Relaxed surfaces of Ba3Ta5O15 (P4/mbm)

Miller indices refer to the conventional cell with roughly a = 12.7 Å, c = 4.0 Å. A slab's termination, or an adsorbate's site, needn't be the most stable one. Unless it was free, the lattice is the bulk crystal's, which may come from another functional.

A (110) slab with O added as an adsorbate (Ba12O61Ta20), relaxed in RPBE with the first 62 atoms held:
93
Lattice="8.0689 0 0 0 18.1418 0 0 0 26.1762" pbc="T T F"
O 2.017 10.859 6.784
O 6.052 10.859 6.784
Ba 0 9.234 7.278
Ba 4.034 9.234 7.278
O 2.017 13.742 7.969
O 6.052 13.742 7.969
O 2.017 7.039 8.082
O 6.052 7.039 8.082
Ta 2.017 11.842 8.376
Ta 6.052 11.842 8.376
O 0 15.698 8.435
O 4.034 15.698 8.435
O 0 11.676 8.531
O 4.034 11.676 8.531
Ta 2.017 15.585 8.672
Ta 6.052 15.585 8.672
O 2.017 17.612 8.866
O 6.052 17.612 8.866
Ba 0 5.072 9.004
Ba 4.034 5.072 9.004
O 2.017 9.692 9.244
O 6.052 9.692 9.244
O 0 7.81 9.881
Ta 2.017 7.845 9.857
O 4.034 7.81 9.881
Ta 6.052 7.845 9.857
O 0 1.032 9.991
Ta 2.017 1.041 10.016
O 4.034 1.032 9.991
Ta 6.052 1.041 10.016
O 2.017 3.014 10.147
O 6.052 3.014 10.147
O 2.017 5.78 10.484
O 6.052 5.78 10.484
O 2.017 12.162 10.481
O 6.052 12.162 10.481
O 2.017 15.202 10.494
O 6.052 15.202 10.494
O 2.017 0.314 11.838
O 6.052 0.314 11.838
O 0 4.269 11.838
Ta 2.017 4.336 11.838
O 4.034 4.269 11.838
Ta 6.052 4.336 11.838
O 2.017 8.438 11.838
O 6.052 8.438 11.838
Ba 0 10.361 11.838
Ba 4.034 10.361 11.838
Ta 2.017 13.46 11.838
Ta 6.052 13.46 11.838
O 0 13.684 11.838
O 4.034 13.684 11.838
Ba 0 16.566 11.838
Ba 4.034 16.566 11.838
O 2.017 5.78 13.192
O 6.052 5.78 13.192
O 2.017 12.162 13.196
O 6.052 12.162 13.196
O 2.017 15.202 13.182
O 6.052 15.202 13.182
O 2.017 3.014 13.529
O 6.052 3.014 13.529
Ta 5.98 1.036 13.713
Ta 2.005 7.809 13.83
O 4.028 7.767 13.794
Ta 6.042 7.798 13.834
O 8.063 7.773 13.798
O 4.095 1.124 14.035
O 7.978 1.131 14.064
Ta 1.895 1.276 14.443
O 2.005 9.649 14.427
O 6.036 9.655 14.424
Ba 0.039 4.861 14.672
Ba 3.993 4.9 14.673
O 6.025 17.487 14.717
O 1.976 17.431 14.895
Ta 2.112 15.53 15.02
Ta 6.132 15.515 15.012
O 4.017 11.564 15.109
O 8.053 11.561 15.108
Ta 1.964 11.791 15.317
Ta 6 11.769 15.304
O 4.01 15.578 15.292
O 8.009 15.576 15.298
O 2.017 7.03 15.611
O 6.045 7.048 15.621
O 6.009 13.653 15.707
O 1.97 13.65 15.756
O 1.9 2.031 16.047
Ba 4.005 9.151 16.403
Ba 8.044 9.151 16.403
O 1.997 10.808 16.902
O 6.033 10.809 16.901

A (110) slab with CO added as an adsorbate (Ba12CO61Ta20), relaxed in RPBE with the first 62 atoms held:
94
Lattice="8.0689 0 0 0 18.1418 0 0 0 26.1762" pbc="T T F"
O 2.017 10.859 6.784
O 6.052 10.859 6.784
Ba 0 9.234 7.278
Ba 4.034 9.234 7.278
O 2.017 13.742 7.969
O 6.052 13.742 7.969
O 2.017 7.039 8.082
O 6.052 7.039 8.082
Ta 2.017 11.842 8.376
Ta 6.052 11.842 8.376
O 0 15.698 8.435
O 4.034 15.698 8.435
O 0 11.676 8.531
O 4.034 11.676 8.531
Ta 2.017 15.585 8.672
Ta 6.052 15.585 8.672
O 2.017 17.612 8.866
O 6.052 17.612 8.866
Ba 0 5.072 9.004
Ba 4.034 5.072 9.004
O 2.017 9.692 9.244
O 6.052 9.692 9.244
O 0 7.81 9.881
Ta 2.017 7.845 9.857
O 4.034 7.81 9.881
Ta 6.052 7.845 9.857
O 0 1.032 9.991
Ta 2.017 1.041 10.016
O 4.034 1.032 9.991
Ta 6.052 1.041 10.016
O 2.017 3.014 10.147
O 6.052 3.014 10.147
O 2.017 5.78 10.484
O 6.052 5.78 10.484
O 2.017 12.162 10.481
O 6.052 12.162 10.481
O 2.017 15.202 10.494
O 6.052 15.202 10.494
O 2.017 0.314 11.838
O 6.052 0.314 11.838
O 0 4.269 11.838
Ta 2.017 4.336 11.838
O 4.034 4.269 11.838
Ta 6.052 4.336 11.838
O 2.017 8.438 11.838
O 6.052 8.438 11.838
Ba 0 10.361 11.838
Ba 4.034 10.361 11.838
Ta 2.017 13.46 11.838
Ta 6.052 13.46 11.838
O 0 13.684 11.838
O 4.034 13.684 11.838
Ba 0 16.566 11.838
Ba 4.034 16.566 11.838
O 2.017 5.78 13.192
O 6.052 5.78 13.192
O 2.017 12.162 13.196
O 6.052 12.162 13.196
O 2.017 15.202 13.182
O 6.052 15.202 13.182
O 2.017 3.014 13.529
O 6.052 3.014 13.529
Ta 6.032 1.022 13.721
Ta 2 7.808 13.837
O 4.025 7.761 13.789
Ta 6.036 7.79 13.844
O 8.059 7.771 13.798
O 4.099 1.079 13.993
O 7.962 1.076 14
Ta 1.998 1.204 14.321
O 6.029 9.645 14.422
O 2.004 9.653 14.408
Ba 0.063 4.786 14.722
Ba 3.973 4.863 14.74
O 6.009 17.466 14.758
O 1.96 17.405 14.938
Ta 2.113 15.506 15.035
Ta 6.133 15.515 15.018
O 4.015 11.549 15.106
O 8.049 11.542 15.1
Ta 1.935 11.773 15.319
Ta 5.971 11.768 15.313
O 4.001 15.548 15.304
O 8.002 15.549 15.305
O 2.02 7.069 15.622
O 6.033 7.053 15.631
O 5.996 13.641 15.72
O 1.952 13.626 15.769
C 2.002 2.283 16.001
Ba 3.996 9.136 16.412
Ba 8.031 9.132 16.412
O 2.018 3.281 16.73
O 1.989 10.788 16.901
O 6.028 10.804 16.905
